Relaxed structures: Pnnm CuSe2(010) on Pnma NiSi(111)

2 cells of CuSe2(010) on 1 of NiSi(111), with [10-1] along [1-10]; the film is strained by +4.0% and −2.5% in the plane and −0.7% along its normal. The learned potential PET-MAD placed the film on the substrate, for up to three pairs of terminations. DFT then relaxed up to 6 Å on each side of the interface, with the rest of the substrate held and the rest of the film rigid, and the same atoms of each slab alone.

The interface (8 Cu, 20 Ni, 16 Se and 20 Si atoms), relaxed in r2SCAN+rVV10:
64
Lattice="6.0976 0 0 -1.8169 6.2264 0 0 0 38.4" pbc="T T F"
Si 3.081 2.707 7.518
Si 0.781 0.235 7.698
Ni 4.714 1.145 7.71
Si 1.303 5.717 7.686
Ni 3.524 4.868 7.959
Si -0.727 3.432 8.088
Ni 1.428 3.71 8.826
Ni 2.387 1.225 9.146
Si 4.646 1.576 9.89
Ni 0.241 0.023 10.058
Si 3.125 4.47 10.205
Si 0.68 5.456 10.24
Ni -0.721 3.718 10.456
Si 0.983 2.192 10.603
Ni 3.217 2.489 11.376
Ni 4.185 0.007 11.611
Si 0.335 0.31 12.338
Ni 0.227 5.009 12.549
Si 4.916 3.246 12.692
Si 2.475 4.249 12.752
Ni 1.067 2.486 12.895
Si 2.776 0.959 13.106
Ni 5.026 1.26 13.839
Ni 4.173 5.012 14.105
Si 0.334 5.336 14.823
Ni 2.028 3.781 15.062
Si 0.622 2.016 15.191
Si 4.261 3.012 15.204
Ni 2.854 1.252 15.38
Si 2.765 5.96 15.612
Ni 0.74 0.037 16.371
Ni -0.139 3.817 16.514
Ni 3.85 2.593 17.404
Si 2.104 4.062 17.378
Si 2.356 0.975 17.735
Si -0.065 1.811 17.697
Ni 4.653 0.05 17.879
Si 4.517 4.683 18.08
Ni 0.658 5.181 18.701
Ni 1.481 2.629 19.085
Se 4.004 0.225 20.131
Se -0.423 3.659 20.101
Cu 3.577 2.777 21.171
Cu -0.193 5.787 21.177
Se 1.439 1.893 21.391
Se 3.518 5.184 21.696
Se 4.565 2.049 23.314
Se 0.589 5.097 23.382
Cu 0.748 2.602 24.067
Cu 2.871 5.743 24.072
Se 0.905 0.103 24.72
Se 3.056 3.201 24.711
Se 3.966 0.11 26.429
Se 0.009 3.223 26.429
Cu 3.81 2.631 27.159
Cu -0.147 5.744 27.159
Se 1.498 2.026 27.78
Se 3.639 5.139 27.78
Se 4.485 2.105 29.689
Se 0.528 5.218 29.689
Cu 0.781 2.628 30.043
Cu 2.922 5.741 30.043
Se 0.788 0.232 30.949
Se 2.928 3.345 30.949

The strained slab of Pnnm CuSe2(010) alone (8 Cu and 16 Se atoms), relaxed in r2SCAN+rVV10:
24
Lattice="6.0976 0 0 -1.8169 6.2264 0 0 0 24" pbc="T T F"
Se 3.829 0.268 6.638
Se -0.128 3.382 6.638
Cu 3.823 2.651 7.524
Cu -0.135 5.765 7.524
Se 1.448 2.093 7.852
Se 3.588 5.206 7.854
Se 4.549 2.033 9.796
Se 0.592 5.146 9.796
Cu 0.755 2.626 10.448
Cu 2.895 5.739 10.447
Se 0.91 0.125 11.131
Se 3.05 3.238 11.131
Se 3.959 0.129 12.848
Se 0.002 3.242 12.848
Cu 3.803 2.649 13.578
Cu -0.154 5.762 13.578
Se 1.491 2.045 14.2
Se 3.631 5.158 14.2
Se 4.478 2.123 16.108
Se 0.521 5.236 16.108
Cu 0.774 2.646 16.462
Cu 2.915 5.76 16.462
Se 0.781 0.251 17.368
Se 2.921 3.364 17.368

The interface (8 Cu, 20 Ni, 16 Se and 20 Si atoms), relaxed in r2SCAN+rVV10:
64
Lattice="6.0976 0 0 -1.8169 6.2264 0 0 0 38.4" pbc="T T F"
Ni 2.74 0.942 7.391
Si 4.907 1.406 7.681
Si 0.888 5.046 7.867
Si 3.219 4.424 8.01
Ni -1.302 6.068 8
Si 1.106 2.139 8.337
Ni -0.696 3.553 8.262
Ni 3.313 2.45 9.199
Ni 2.422 6.186 9.408
Si 0.356 0.308 10.159
Ni 0.259 5 10.306
Si 4.959 3.247 10.517
Si 2.502 4.207 10.521
Ni 1.093 2.459 10.69
Si 2.802 0.918 10.879
Ni 5.034 1.245 11.633
Ni 4.192 4.991 11.897
Si 0.335 5.287 12.604
Ni 2.044 3.76 12.815
Si 0.635 1.997 12.958
Si 4.292 3 13.018
Ni 2.884 1.237 13.161
Si 2.776 5.936 13.372
Ni 0.749 0.018 14.122
Ni -0.111 3.766 14.347
Si 2.143 4.071 15.11
Ni 3.852 2.53 15.296
Si 2.45 0.777 15.461
Si 0.001 1.788 15.508
Ni 4.694 0.013 15.637
Si 4.573 4.693 15.873
Ni 0.726 5.012 16.599
Ni 1.717 2.537 16.852
Si 3.937 2.795 17.619
Ni -0.397 1.365 17.738
Si 2.357 5.955 17.971
Si 1.825 0.567 18.085
Ni -1.472 5.046 18.114
Si 0.232 3.5 18.367
Ni 2.436 3.868 18.98
Se 1.954 1.828 20.224
Se 4.029 5.132 20.373
Cu -0.254 1.477 21.266
Cu 1.791 4.711 21.307
Se -0.405 3.882 21.724
Se 3.553 0.892 21.772
Se 2.603 3.848 23.437
Se 0.479 0.723 23.481
Cu -1.166 4.417 24.123
Cu 2.789 1.308 24.178
Se 1.135 5.031 24.841
Se 5.094 1.917 24.856
Se 2.057 1.908 26.525
Se 4.197 5.021 26.525
Cu -0.24 1.315 27.255
Cu 1.901 4.428 27.255
Se 3.546 0.711 27.876
Se -0.411 3.824 27.876
Se 0.436 0.789 29.785
Se 2.576 3.902 29.785
Cu 2.829 1.312 30.139
Cu -1.128 4.426 30.139
Se 4.976 2.03 31.045
Se 1.019 5.143 31.045

The interface (8 Cu, 20 Ni, 16 Se and 20 Si atoms), relaxed in r2SCAN+rVV10:
64
Lattice="6.0976 0 0 -1.8169 6.2264 0 0 0 38.4" pbc="T T F"
Ni 1.601 3.507 7.121
Ni 2.669 1.095 7.517
Si 4.823 1.474 7.88
Si 3.239 4.412 8.235
Si 0.762 5.252 8.181
Ni -1.395 6.112 8.248
Ni -0.702 3.598 8.536
Si 1.026 2.068 8.672
Ni 3.312 2.448 9.473
Ni 2.393 6.184 9.601
Si 0.337 0.284 10.438
Ni 0.26 5.004 10.577
Si 4.96 3.248 10.773
Si 2.504 4.221 10.766
Ni 1.095 2.46 10.946
Si 2.808 0.916 11.136
Ni 5.029 1.246 11.892
Ni 4.19 4.987 12.16
Si 0.335 5.287 12.866
Ni 2.044 3.76 13.077
Si 0.635 1.997 13.22
Si 4.292 3 13.28
Ni 2.884 1.237 13.423
Si 2.766 5.927 13.63
Ni 0.736 0.01 14.36
Ni -0.089 3.759 14.627
Si 2.154 4.061 15.357
Ni 3.868 2.541 15.55
Si 2.444 0.76 15.735
Si 0.01 1.764 15.781
Ni 4.669 0.02 15.892
Si 4.612 4.719 16.108
Ni 0.799 4.997 16.929
Ni 1.765 2.516 17.107
Si 3.915 2.922 17.862
Ni 5.641 1.301 18.011
Si 2.602 5.55 18.167
Si 1.786 0.591 18.283
Ni -1.367 5.028 18.341
Si 0.273 3.394 18.543
Se 3.583 0.828 19.873
Se -0.329 4.302 20.556
Cu 1.69 5.242 21.582
Cu -0.198 2.257 21.902
Se 2.093 2.916 22.096
Se 3.82 6.198 22.196
Se 2.503 0.013 23.73
Se 4.706 3.186 23.814
Cu 2.403 2.604 24.489
Cu -1.627 5.743 24.504
Se 0.071 2.078 25.247
Se 2.143 5.151 25.197
Se 3.055 2.049 26.828
Se -0.902 5.162 26.828
Cu -0.746 2.641 27.558
Cu 1.395 5.754 27.558
Se 5.523 0.133 28.179
Se 1.566 3.246 28.179
Se 2.536 0.054 30.088
Se 4.676 3.167 30.088
Cu 2.283 2.644 30.442
Cu -1.675 5.757 30.442
Se 0.136 1.927 31.348
Se 2.276 5.04 31.348
